Relaxed structures from a DFT study of interstitial H in amorphous In-Zn oxide (In:Zn = 2:1)

They can include metastable forms and reference structures, such as a clean host or a free molecule. Learned potentials proposed many of the starting structures, and made any amorphous part.

A periodic cell (HIn48O96Zn24, charge +1), relaxed in HSE06:
169
Lattice="13.0111 0 0 0 13.0111 0 0 0 13.0111" pbc="T T T"
O 4.923 6.226 0.109
In 12.136 8.117 0.136
O 8.174 6.514 0.223
Zn 1.633 6.305 0.335
O 5.597 8.97 0.343
In 1.921 9.675 0.284
O 7.872 2.799 0.421
O 4.159 3.589 0.489
In 11.924 4.049 0.601
O 11.032 2.002 0.772
In 2.082 3.107 0.921
In 2.077 12.856 0.883
O 12.73 6.038 0.951
O 6.675 11.408 0.996
Zn 5.979 2.986 1.114
O 2.792 7.975 1.239
O 10.72 11.163 1.258
O 0.098 12.636 1.342
Zn 6.642 0.251 1.38
O 9.94 4.548 1.375
In 6.434 7.151 1.359
Zn 5.033 10.483 1.441
O 3.118 11.133 1.383
In 9.301 9.544 1.543
O 10.743 8.065 1.65
O 0.324 9.444 1.574
O 2.22 5.086 1.838
O 6.348 4.938 1.911
H 3.599 7.805 1.86
In 9.279 2.504 1.954
In 9.514 6.462 1.968
O 2.496 1.455 2.1
In 4.251 5.257 2.099
O 0.213 3.264 2.167
O 8.318 0.651 2.472
In 12.325 1.363 2.479
Zn 9.601 12.28 2.48
O 8.009 7.87 2.603
O 5.875 1.618 2.69
O 4.727 7.278 2.721
In 12.379 10.993 2.71
Zn 0.412 5.269 2.772
Zn 1.329 8.372 2.86
O 8.931 10.595 3.276
O 5.082 10.357 3.37
Zn 2.991 11.212 3.391
In 3.981 1.86 3.46
O 11.256 12.635 3.451
O 10.656 2.275 3.61
O 8.217 3.395 3.709
Zn 6.588 4.526 3.756
O 4.565 3.961 3.887
O 0.746 6.905 3.907
In 7.053 10.491 3.917
O 1.017 11.708 3.937
O 9.906 6.159 4.02
O 2.525 9.377 3.993
In 7.378 1.474 4.323
O 12.143 9.322 4.254
O 3.689 12.9 4.277
O 12.21 4.806 4.42
In 4.529 8.588 4.396
In 10.175 4.085 4.548
O 12.94 1.426 4.638
Zn 8.203 7.369 4.63
In 11.71 7.11 4.707
O 2.504 2.372 4.884
In 10.882 0.697 5.149
O 6.84 8.768 5.122
O 6.745 12.225 5.085
In 0.6 3.382 5.162
O 6.981 5.832 5.17
In 1.69 0.418 5.255
In 1.013 10.203 5.399
Zn 10.731 9.799 5.561
O 8.884 1.018 5.74
In 1.857 6.758 5.739
O 3.917 7.184 5.771
O 6.335 2.534 5.862
In 3.856 3.777 5.924
O 9.909 8.002 5.937
In 4.666 11.975 5.863
O 1.97 4.765 6.067
O 4.599 9.956 6.224
O 10.034 11.436 6.199
O 2.42 11.678 6.288
O 9.481 3.736 6.473
In 7.45 4.279 6.531
Zn 5.667 6.585 6.609
O 12.729 6.891 6.593
O 1.666 8.656 6.608
In 8.191 12.23 6.668
O 12.398 10.182 6.833
Zn 6.368 9.381 6.927
O 12.603 3.429 6.996
O 11.211 0.664 7.209
O 1.315 0.953 7.308
O 5.11 4.839 7.252
O 3.922 2.356 7.442
O 5.421 12.833 7.578
Zn 0.017 8.542 7.691
In 3.453 8.734 7.651
In 12.596 5.245 7.808
O 7.664 6.055 7.824
In 9.423 7.12 7.758
In 5.839 1.885 7.893
In 9.419 2.084 7.861
O 7.348 10.683 7.907
In 11.4 11.67 7.886
O 5.419 8.06 8.005
In 12.642 1.783 8.249
In 2.071 12.21 8.247
O 7.49 3.169 8.423
O 8.326 0.33 8.457
O 10.737 5.754 8.493
O 2.647 6.843 8.542
Zn 2.726 2.11 8.845
Zn 3.918 5.33 8.751
O 2.604 10.264 8.947
O 0.143 12.02 9.083
In 6.339 12.136 9.299
O 10.898 2.295 9.366
O 9.505 8.37 9.418
Zn 8.406 9.957 9.403
O 10.312 11.02 9.502
In 7.158 4.957 9.56
O 0.023 8.633 9.589
O 2.846 0.337 9.812
O 0.948 2.366 9.75
O 0.129 5.531 9.847
Zn 5.465 7.826 9.934
O 5.864 1.138 9.991
O 3.411 3.803 10.023
O 5.352 5.887 10.069
Zn 9.293 12.564 10.135
In 1.71 7.318 10.337
Zn 11.067 9.166 10.379
In 0.521 10.512 10.414
In 10.997 5.627 10.512
Zn 3.58 10.388 10.614
O 7.761 11.433 10.618
In 1.438 4.135 10.74
O 8.775 5.679 10.709
O 6.979 8.726 10.658
O 3.668 8.438 10.824
Zn 1.094 0.815 11.006
O 5.074 11.498 10.985
O 9.086 1.025 11.332
O 6.696 3.876 11.349
In 4.305 0.48 11.362
In 7.215 1.826 11.507
In 10.957 1.895 11.492
In 8.651 7.693 11.471
O 12.306 0.321 11.576
O 10.867 7.418 11.593
In 4.559 4.717 11.69
O 2.473 5.754 11.663
O 10.709 4.024 11.808
O 2.013 11.035 11.773
O 12.062 10.106 11.872
O 1.041 8.034 12.233
In 6.827 10.344 12.151
O 2.536 1.084 12.35
O 0.637 3.423 12.48
Zn 4.215 7.852 12.524
In 8.535 4.569 12.553
O 8.667 9.42 12.652
O 5.753 1.088 12.806
Zn 11.812 11.895 12.798

A periodic cell (HIn48O96Zn24, charge +1), relaxed in r2SCAN:
169
Lattice="13.0111 0 0 0 13.0111 0 0 0 13.0111" pbc="T T T"
O 5.016 6.196 0.228
O 8.093 6.613 0.201
In 12.069 8.097 0.224
O 5.408 9.091 0.207
Zn 1.575 6.372 0.327
In 1.883 9.63 0.254
O 7.719 2.883 0.493
O 4.183 3.644 0.585
In 11.848 4.114 0.684
In 2.03 12.838 0.723
O 11.005 2.054 0.812
Zn 5.781 2.634 0.936
In 2.011 3.171 0.977
O 12.702 6.075 0.977
O 2.695 7.91 1.139
O 6.764 11.295 1.095
In 6.384 7.514 1.262
O 10.708 11.23 1.275
O 0.074 12.641 1.323
Zn 6.694 0.133 1.402
O 9.85 4.606 1.438
O 3.098 11.153 1.359
In 9.333 9.64 1.5
Zn 4.982 10.524 1.46
O 0.296 9.409 1.603
O 10.63 8.02 1.738
O 2.166 5.125 1.871
O 2.474 1.433 1.992
In 9.226 2.521 1.957
In 4.172 5.465 2.119
In 9.216 6.513 2.074
O 0.189 3.315 2.267
O 8.335 0.62 2.457
In 12.323 1.368 2.485
O 7.113 5.75 2.514
O 7.83 8.452 2.477
O 5.866 1.531 2.634
Zn 9.64 12.296 2.578
Zn 1.567 8.302 2.749
In 12.418 11.003 2.704
Zn 0.365 5.389 2.792
O 4.962 7.231 2.885
H 6.77 6.316 3.234
Zn 2.97 11.261 3.338
In 3.963 1.843 3.359
O 5.133 10.35 3.384
O 9.193 10.582 3.516
O 11.301 12.655 3.498
O 10.64 2.299 3.63
O 8.175 3.316 3.721
O 4.622 4.013 3.696
Zn 6.544 4.314 3.823
In 7.173 10.275 3.77
O 0.726 7.017 3.892
O 1.047 11.767 3.91
O 2.552 9.424 3.973
O 9.768 6.252 4.101
O 3.721 12.912 4.205
In 7.343 1.363 4.326
O 12.07 9.437 4.347
O 12.139 4.934 4.396
In 4.524 8.603 4.417
In 10.144 4.134 4.531
O 12.955 1.468 4.64
In 11.665 7.25 4.692
O 2.545 2.411 4.791
O 6.833 12.155 4.933
In 0.582 3.449 5.036
Zn 8.244 7.312 4.959
Zn 10.354 9.991 5.14
In 1.73 0.453 5.244
In 10.875 0.744 5.183
O 6.907 5.803 5.221
O 6.907 8.712 5.202
In 1.04 10.246 5.363
In 1.825 6.791 5.726
In 4.756 11.94 5.749
O 8.847 1.049 5.781
O 6.244 2.608 5.764
O 3.908 7.191 5.81
In 3.888 3.772 5.865
O 2.008 4.783 5.896
O 9.883 8.119 5.973
O 2.544 11.711 6.242
O 4.647 9.941 6.257
O 10.05 11.479 6.264
O 9.502 3.76 6.48
In 7.474 4.289 6.55
O 12.691 6.979 6.589
O 1.674 8.681 6.583
Zn 5.633 6.575 6.652
In 8.139 12.239 6.671
O 12.662 3.513 6.94
Zn 6.392 9.339 6.983
O 12.769 10.497 7.018
O 11.185 0.738 7.249
O 1.268 0.925 7.28
O 5.082 4.807 7.29
O 3.872 2.301 7.365
O 5.707 12.863 7.397
Zn 0 8.664 7.643
In 3.445 8.709 7.656
In 12.596 5.317 7.806
O 7.673 6.096 7.828
In 9.443 7.189 7.8
In 5.806 1.923 7.85
In 9.425 2.095 7.894
O 7.372 10.66 7.935
In 11.411 11.725 7.92
O 5.402 8.035 8.062
In 12.644 1.879 8.214
In 1.965 12.111 8.174
O 7.471 3.173 8.415
O 8.389 0.322 8.51
O 10.728 5.776 8.51
O 2.586 6.785 8.512
Zn 2.698 2.055 8.785
Zn 3.878 5.31 8.77
O 2.522 10.195 8.992
O 0.166 12.173 9.297
In 6.367 12.153 9.261
O 10.923 2.437 9.385
Zn 8.454 10.024 9.437
O 9.51 8.414 9.464
O 12.941 8.63 9.546
O 10.337 11.052 9.549
In 7.125 4.995 9.556
O 2.898 0.265 9.658
O 0.966 2.336 9.741
O 5.838 1.15 9.947
O 0.135 5.513 9.877
O 3.423 3.765 10.033
Zn 5.409 7.855 10.012
O 5.309 5.908 10.095
Zn 9.342 12.602 10.188
In 1.639 7.282 10.308
Zn 11.075 9.171 10.432
In 0.52 10.464 10.424
In 10.991 5.628 10.534
O 6.954 8.756 10.647
Zn 3.573 10.332 10.626
O 7.772 11.507 10.643
O 8.747 5.692 10.71
Zn 1.026 0.641 10.825
In 1.446 4.082 10.778
O 3.612 8.38 10.866
O 5.069 11.469 10.925
In 4.257 0.444 11.265
O 6.656 3.874 11.333
O 9.1 1.082 11.368
In 7.21 1.831 11.455
In 10.984 1.97 11.51
In 8.646 7.731 11.456
O 12.264 0.367 11.628
O 10.846 7.419 11.628
In 4.55 4.725 11.712
O 2.495 5.729 11.713
O 2.011 11.069 11.793
O 10.647 4.068 11.874
O 12.04 10.132 11.912
O 0.907 8.04 12.133
In 6.805 10.375 12.121
O 2.485 1.087 12.194
O 0.559 3.468 12.53
In 8.491 4.623 12.577
Zn 4.019 7.763 12.639
O 8.698 9.502 12.58
O 5.766 0.969 12.768
Zn 11.775 11.921 12.782

A periodic cell (HIn48O96Zn24, charge +1), relaxed in HSE06:
169
Lattice="13.0111 0 0 0 13.0111 0 0 0 13.0111" pbc="T T T"
O 5.011 6.204 0.243
O 8.081 6.614 0.202
In 12.065 8.082 0.219
O 5.42 9.089 0.21
Zn 1.574 6.381 0.341
In 1.843 9.642 0.253
O 7.72 2.896 0.495
O 4.182 3.671 0.584
In 11.856 4.102 0.656
O 10.994 2.061 0.808
In 2.04 12.875 0.783
Zn 5.77 2.638 0.934
In 2.021 3.216 1.007
O 12.693 6.061 0.979
O 6.723 11.335 1.02
O 2.671 7.947 1.142
In 6.384 7.521 1.263
O 10.71 11.234 1.292
O 0.084 12.672 1.347
Zn 6.709 0.156 1.386
O 9.849 4.618 1.397
Zn 4.98 10.537 1.445
O 3.077 11.168 1.358
In 9.333 9.645 1.493
O 0.268 9.43 1.599
O 10.607 8.02 1.69
In 9.226 2.536 1.947
O 2.176 5.148 1.9
O 2.518 1.484 1.991
In 4.181 5.463 2.127
In 9.219 6.514 2.06
O 0.177 3.32 2.237
O 8.341 0.637 2.455
In 12.309 1.392 2.477
O 7.126 5.769 2.53
O 7.83 8.462 2.459
O 5.867 1.537 2.646
Zn 9.634 12.294 2.601
In 12.409 11.021 2.714
Zn 0.343 5.377 2.8
Zn 1.518 8.316 2.752
O 4.969 7.223 2.886
H 6.766 6.343 3.228
Zn 2.949 11.262 3.338
In 3.979 1.837 3.389
O 5.158 10.321 3.363
O 9.176 10.576 3.509
O 11.301 12.675 3.505
O 10.647 2.322 3.619
O 8.19 3.319 3.71
O 4.635 4.012 3.705
Zn 6.563 4.331 3.833
In 7.176 10.237 3.803
O 0.702 7.013 3.901
O 1.028 11.766 3.929
O 2.53 9.432 3.964
O 9.803 6.244 4.074
O 3.718 12.9 4.212
In 7.364 1.374 4.32
O 12.062 9.42 4.334
O 12.149 4.9 4.43
In 4.485 8.609 4.385
In 10.143 4.138 4.534
O 12.972 1.491 4.632
In 11.674 7.234 4.731
O 2.565 2.395 4.817
Zn 8.274 7.281 4.98
O 6.827 12.133 4.955
In 0.591 3.446 5.093
Zn 10.363 9.968 5.142
In 10.899 0.791 5.164
O 6.938 5.786 5.243
O 6.947 8.693 5.223
In 1.727 0.452 5.254
In 1.033 10.251 5.375
O 8.872 1.008 5.741
In 1.819 6.787 5.713
In 4.754 11.932 5.749
O 6.283 2.586 5.779
O 3.891 7.201 5.774
In 3.889 3.777 5.87
O 2.026 4.788 5.866
O 9.911 8.054 6
O 4.637 9.932 6.215
O 2.526 11.717 6.246
O 10.019 11.402 6.307
O 9.488 3.726 6.467
In 7.467 4.282 6.579
Zn 5.613 6.584 6.611
O 12.714 6.949 6.609
O 1.677 8.673 6.562
In 8.152 12.218 6.653
O 12.707 3.514 6.998
Zn 6.375 9.344 6.972
O 12.731 10.457 6.99
O 11.207 0.714 7.213
O 1.277 0.93 7.283
O 5.075 4.831 7.262
O 3.897 2.356 7.399
O 5.628 12.854 7.417
In 3.439 8.71 7.635
Zn 0.024 8.654 7.653
In 5.814 1.9 7.848
In 12.602 5.315 7.844
In 9.451 7.168 7.833
In 9.422 2.075 7.872
O 7.704 6.067 7.857
O 7.346 10.67 7.927
In 11.41 11.705 7.899
O 5.385 8.034 8.041
In 12.646 1.849 8.224
In 1.992 12.127 8.184
O 7.461 3.167 8.424
O 8.366 0.329 8.461
O 10.74 5.769 8.539
O 2.591 6.802 8.531
Zn 2.699 2.067 8.794
Zn 3.892 5.318 8.772
O 2.562 10.206 8.947
In 6.341 12.137 9.246
O 0.17 12.157 9.26
O 10.907 2.357 9.363
Zn 8.458 10.032 9.413
O 9.505 8.416 9.467
O 10.335 11.068 9.531
In 7.141 4.985 9.575
O 12.966 8.645 9.557
O 2.897 0.282 9.661
O 0.958 2.35 9.747
O 5.843 1.133 9.943
O 0.137 5.517 9.896
Zn 5.409 7.846 9.995
O 3.414 3.794 10.054
O 5.329 5.896 10.098
Zn 9.303 12.61 10.152
In 1.661 7.293 10.329
Zn 11.072 9.176 10.434
In 0.501 10.483 10.416
In 10.995 5.64 10.556
Zn 3.56 10.316 10.615
O 7.752 11.498 10.615
O 8.754 5.689 10.735
O 6.953 8.74 10.656
In 1.449 4.096 10.783
Zn 1.036 0.67 10.851
O 3.617 8.369 10.874
O 5.059 11.464 10.9
In 4.266 0.421 11.259
O 9.073 1.092 11.345
O 6.66 3.877 11.34
In 7.192 1.842 11.445
In 10.957 1.952 11.493
In 8.64 7.735 11.466
O 12.26 0.378 11.629
O 10.84 7.424 11.626
In 4.543 4.752 11.718
O 2.494 5.744 11.724
O 10.679 4.049 11.848
O 2.003 11.016 11.763
O 12.041 10.146 11.903
O 0.889 8.029 12.146
In 6.806 10.37 12.104
O 2.506 1.018 12.203
O 0.606 3.481 12.541
In 8.483 4.629 12.586
O 8.692 9.506 12.581
Zn 4.015 7.782 12.664
O 5.76 0.997 12.753
Zn 11.779 11.924 12.79

A periodic cell (HIn48O96Zn24, charge -1), relaxed in r2SCAN:
169
Lattice="13.0111 0 0 0 13.0111 0 0 0 13.0111" pbc="T T T"
O 4.995 6.249 0.081
In 12.241 8.254 0.092
O 8.317 6.491 0.272
In 2.192 9.69 0.315
O 7.896 2.759 0.423
Zn 1.667 6.294 0.383
O 4.184 3.583 0.464
In 11.942 4.054 0.645
H 6.361 8.722 0.742
In 1.992 12.826 0.699
O 11.035 1.984 0.778
In 2.096 3.047 0.879
O 12.774 6.074 0.928
O 6.675 11.338 1.044
Zn 5.991 2.975 1.114
O 2.686 7.804 1.142
O 10.712 11.161 1.24
O 0.042 12.641 1.318
Zn 6.633 0.204 1.375
Zn 4.928 10.557 1.415
O 9.999 4.507 1.478
In 6.557 7.081 1.452
O 0.442 9.469 1.542
In 9.305 9.524 1.534
O 3.055 11.283 1.53
O 10.849 8.121 1.635
O 6.403 4.868 1.845
O 2.233 4.99 1.854
In 9.286 2.467 1.976
In 9.684 6.472 1.984
O 2.452 1.375 2.053
In 4.256 5.326 2.064
O 0.227 3.238 2.199
O 8.311 0.604 2.473
In 12.345 1.325 2.502
Zn 9.626 12.262 2.475
O 5.87 1.577 2.654
O 8.193 7.846 2.679
Zn 1.573 8.26 2.724
In 12.417 10.95 2.662
Zn 0.476 5.28 2.78
O 5.019 7.078 2.941
O 5.091 10.313 3.321
O 8.991 10.579 3.313
In 3.949 1.826 3.392
Zn 2.951 11.245 3.444
O 11.273 12.585 3.462
O 10.654 2.22 3.636
O 8.208 3.378 3.729
Zn 6.589 4.558 3.72
O 4.587 3.929 3.823
In 7.065 10.479 3.84
O 0.822 6.932 3.898
O 2.557 9.366 3.999
O 0.994 11.714 3.979
O 9.971 6.153 4.066
O 12.12 9.319 4.246
In 7.345 1.445 4.322
O 3.692 12.903 4.313
O 12.254 4.813 4.372
In 4.563 8.542 4.37
In 10.217 4.07 4.534
Zn 8.26 7.393 4.648
O 12.924 1.398 4.685
In 11.77 7.153 4.653
O 2.502 2.344 4.856
O 6.755 12.229 5.022
In 0.621 3.378 5.102
O 7.016 5.837 5.149
O 6.864 8.78 5.114
In 10.861 0.617 5.181
In 1.687 0.395 5.303
In 1.016 10.153 5.369
Zn 10.694 9.858 5.5
O 8.857 1.044 5.782
O 6.3 2.556 5.839
In 1.887 6.761 5.791
O 3.946 7.196 5.826
In 3.896 3.759 5.858
O 9.886 8.067 5.932
In 4.682 11.96 5.874
O 2.006 4.744 6.015
O 10.048 11.505 6.176
O 4.622 9.944 6.262
O 2.444 11.642 6.33
O 9.535 3.744 6.478
In 7.496 4.271 6.483
Zn 5.705 6.57 6.61
O 12.733 6.901 6.559
O 1.674 8.677 6.665
In 8.155 12.233 6.673
O 12.381 10.204 6.79
Zn 6.397 9.351 6.919
O 12.621 3.449 6.957
O 5.138 4.802 7.23
O 11.193 0.662 7.265
O 1.282 0.889 7.36
O 3.879 2.333 7.399
O 5.572 12.881 7.498
In 9.419 7.155 7.744
Zn 12.974 8.558 7.655
In 3.482 8.71 7.708
In 12.6 5.263 7.801
O 7.67 6.053 7.796
In 5.814 1.947 7.887
In 9.417 2.072 7.873
O 7.357 10.663 7.91
In 11.436 11.657 7.931
O 5.469 8.027 8.018
In 12.619 1.827 8.24
In 2.033 12.095 8.304
O 7.519 3.168 8.399
O 2.586 6.728 8.425
O 8.35 0.3 8.506
O 10.739 5.786 8.492
Zn 3.906 5.273 8.703
Zn 2.665 2.075 8.777
O 2.608 10.191 9.107
O 0.148 11.883 9.198
In 6.383 12.187 9.283
O 10.895 2.396 9.38
O 9.442 8.362 9.447
Zn 8.381 9.962 9.435
In 7.195 4.952 9.548
O 12.903 8.583 9.522
O 10.263 10.993 9.483
O 0.933 2.357 9.741
O 2.821 0.342 9.775
O 0.132 5.517 9.852
O 5.856 1.212 9.968
O 3.41 3.78 10.009
O 5.35 5.82 10.012
Zn 5.46 7.763 9.955
Zn 9.32 12.532 10.186
In 1.717 7.273 10.269
Zn 11.046 9.181 10.339
In 11.005 5.66 10.526
In 0.616 10.325 10.555
O 8.78 5.706 10.711
O 3.674 8.237 10.677
O 7.756 11.422 10.655
In 1.439 4.103 10.754
O 6.909 8.693 10.755
Zn 3.679 10.256 10.803
O 5.07 11.584 10.839
Zn 1.084 0.724 10.927
In 4.28 0.512 11.319
O 9.114 1.014 11.339
O 6.736 3.876 11.357
In 7.23 1.812 11.509
In 10.979 1.932 11.51
In 8.668 7.715 11.52
O 12.298 0.338 11.555
O 10.897 7.446 11.612
In 4.573 4.716 11.678
O 2.43 5.747 11.687
O 10.687 4.057 11.85
O 1.066 8.398 11.946
O 11.949 10.145 11.857
O 1.966 11.257 11.905
In 6.715 10.333 12.154
O 2.514 1.219 12.286
O 0.586 3.402 12.481
In 8.556 4.555 12.573
Zn 4.15 7.816 12.572
O 8.661 9.487 12.628
O 4.431 9.73 12.743
O 5.761 1.037 12.795
Zn 11.788 11.914 12.772

A periodic cell (HIn48O96Zn24, charge -1), relaxed in HSE06:
169
Lattice="13.0111 0 0 0 13.0111 0 0 0 13.0111" pbc="T T T"
O 4.994 6.254 0.093
In 12.231 8.279 0.073
O 8.311 6.487 0.272
In 2.179 9.692 0.318
O 7.903 2.779 0.42
O 4.181 3.602 0.448
Zn 1.657 6.293 0.396
In 11.957 4.038 0.615
In 2.005 12.844 0.738
O 11.026 1.989 0.767
H 6.362 8.724 0.787
In 2.113 3.067 0.889
O 12.766 6.046 0.937
O 6.633 11.373 0.973
Zn 5.983 2.979 1.109
O 2.66 7.818 1.15
O 10.724 11.155 1.252
O 0.056 12.664 1.337
Zn 6.641 0.225 1.361
O 10.011 4.515 1.437
Zn 4.926 10.563 1.409
In 6.562 7.077 1.467
O 0.424 9.488 1.539
In 9.303 9.52 1.518
O 3.035 11.282 1.534
O 10.833 8.12 1.587
O 6.382 4.868 1.863
O 2.248 4.99 1.871
O 2.503 1.405 2.047
In 9.292 2.485 1.963
In 9.703 6.465 1.972
In 4.261 5.327 2.069
O 0.227 3.222 2.162
O 8.319 0.626 2.463
In 12.334 1.341 2.495
Zn 9.619 12.262 2.472
O 5.873 1.576 2.676
O 8.215 7.804 2.685
Zn 1.534 8.27 2.726
In 12.415 10.963 2.669
Zn 0.466 5.253 2.779
O 5.016 7.072 2.946
O 8.917 10.588 3.246
O 5.094 10.301 3.313
In 3.959 1.819 3.423
Zn 2.935 11.245 3.448
O 11.268 12.594 3.459
O 10.661 2.23 3.623
O 8.231 3.385 3.715
Zn 6.593 4.547 3.731
O 4.587 3.913 3.845
O 0.809 6.92 3.9
In 7.042 10.468 3.882
O 10.035 6.137 4.042
O 2.539 9.367 3.996
O 0.978 11.708 3.998
In 7.375 1.465 4.312
In 4.535 8.545 4.345
O 12.119 9.299 4.254
O 3.685 12.894 4.33
O 12.282 4.763 4.391
In 10.233 4.065 4.534
Zn 8.264 7.384 4.649
O 12.935 1.402 4.685
In 11.79 7.138 4.668
O 2.51 2.327 4.885
O 6.862 8.772 5.123
O 6.75 12.203 5.064
In 10.884 0.631 5.166
In 0.637 3.363 5.152
O 7.04 5.822 5.161
In 1.682 0.389 5.317
In 1.015 10.151 5.378
Zn 10.718 9.81 5.547
O 8.883 1.01 5.742
In 1.887 6.755 5.768
O 3.932 7.206 5.8
O 6.351 2.54 5.855
In 3.896 3.77 5.865
In 4.672 11.956 5.887
O 2.024 4.752 5.997
O 9.88 8.026 5.955
O 4.601 9.945 6.242
O 10.056 11.463 6.19
O 2.418 11.645 6.341
O 9.527 3.717 6.463
In 7.497 4.275 6.507
Zn 5.689 6.579 6.578
O 12.742 6.881 6.567
O 1.678 8.66 6.644
In 8.19 12.216 6.655
O 12.391 10.187 6.798
Zn 6.37 9.363 6.915
O 12.661 3.458 7.005
O 11.217 0.645 7.238
O 5.139 4.825 7.209
O 1.289 0.893 7.371
O 3.907 2.397 7.432
O 5.468 12.884 7.534
Zn 13.004 8.547 7.663
In 3.472 8.708 7.696
In 12.598 5.269 7.827
O 7.693 6.034 7.818
In 9.418 7.142 7.769
In 5.825 1.933 7.885
In 9.411 2.064 7.854
O 7.339 10.681 7.893
In 11.449 11.651 7.92
O 5.451 8.031 8.005
In 12.617 1.815 8.248
In 2.041 12.093 8.317
O 7.517 3.17 8.404
O 2.596 6.745 8.45
O 8.326 0.313 8.455
O 10.747 5.792 8.513
Zn 3.923 5.276 8.708
Zn 2.656 2.061 8.761
O 2.629 10.19 9.083
O 0.153 11.862 9.18
In 6.353 12.18 9.265
O 10.877 2.329 9.361
O 9.427 8.372 9.444
Zn 8.389 9.982 9.406
O 12.913 8.595 9.528
O 10.259 11.015 9.459
In 7.207 4.95 9.562
O 0.929 2.371 9.739
O 2.821 0.346 9.776
O 0.128 5.517 9.862
Zn 5.451 7.764 9.945
O 5.867 1.202 9.965
O 3.409 3.809 10.031
O 5.37 5.816 10.02
Zn 9.28 12.549 10.148
In 1.74 7.282 10.291
Zn 11.04 9.188 10.33
In 11.009 5.677 10.542
In 0.607 10.329 10.552
O 7.735 11.421 10.619
In 1.446 4.116 10.749
O 8.787 5.713 10.724
O 3.674 8.239 10.693
O 6.892 8.682 10.78
Zn 3.662 10.26 10.814
O 5.061 11.588 10.83
Zn 1.09 0.764 10.951
In 4.29 0.508 11.31
O 9.089 1.025 11.319
O 6.753 3.884 11.357
In 7.22 1.831 11.505
In 10.953 1.918 11.497
In 8.65 7.72 11.529
O 12.295 0.356 11.561
O 10.886 7.459 11.606
In 4.567 4.742 11.681
O 2.421 5.759 11.694
O 10.708 4.046 11.822
O 11.947 10.154 11.845
O 1.959 11.219 11.891
O 1.049 8.385 11.957
In 6.711 10.345 12.133
O 2.534 1.173 12.297
O 0.631 3.41 12.479
In 8.567 4.562 12.571
Zn 4.145 7.824 12.595
O 8.642 9.49 12.628
O 5.758 1.074 12.784
O 4.414 9.733 12.752
Zn 11.8 11.919 12.779
